Relaxed point defects in LaPtIn2 (Cmcm)

Each is one defect in a periodic cell, named by the atoms that it adds and removes. Nearby atoms may have rearranged, and its site needn't be the most stable one. Unless it was free, the lattice is the bulk crystal's, which may come from another functional.

One In vacancy (In23La12Pt12), relaxed in r2SCAN:
47
Lattice="0 10.9113 0 6.8816 -5.4556 7.6026 0 -21.8225 -15.2053" pbc="T T T"
La 0 -10.006 -13.354
Pt 0 -13.132 -13.3
In 0 -7.058 -11.936
In 2.322 -12.45 -11.786
In 2.283 -20.305 -10.959
In 0 -14.791 -11.015
Pt 4.575 -19.534 -9.517
La 2.268 -17.168 -9.521
Pt 2.289 -14.039 -9.49
La 0 -11.696 -9.527
Pt 0 -8.572 -9.496
La 4.739 -22.689 -9.381
In 4.601 -14.801 -8
In 2.312 -9.372 -7.983
In 0 -3.891 -7.995
In 4.586 -17.918 -7.222
In 2.273 -12.432 -7.208
In 0 -6.973 -7.211
Pt 4.478 -13.261 -5.662
La 4.65 -10.174 -5.73
Pt 2.307 -7.749 -5.725
La 2.315 -4.629 -5.686
Pt 0 -2.307 -5.689
La 0 0.82 -5.698
In 4.56 -6.995 -4.183
In 2.26 -1.511 -4.17
In 0 3.905 -4.235
In 4.599 -14.849 -3.356
In 2.374 -9.335 -3.444
In 0 -3.897 -3.388
Pt 0 2.197 -1.966
La 4.614 -11.712 -1.919
Pt 4.593 -8.583 -1.887
Pt 2.307 -3.167 -1.915
La 0 -0.744 -1.878
La 2.143 -6.322 -1.779
In 4.57 -3.916 -0.38
In 2.281 1.566 -0.398
In 0 7.038 -0.388
In 4.608 -6.976 0.394
In 2.296 -1.551 0.381
Pt 4.575 -2.293 1.878
La 4.566 0.827 1.916
Pt 2.404 3.106 1.94
La 2.232 6.193 1.873
In 4.622 3.944 3.433
In 4.507 -3.879 4.159
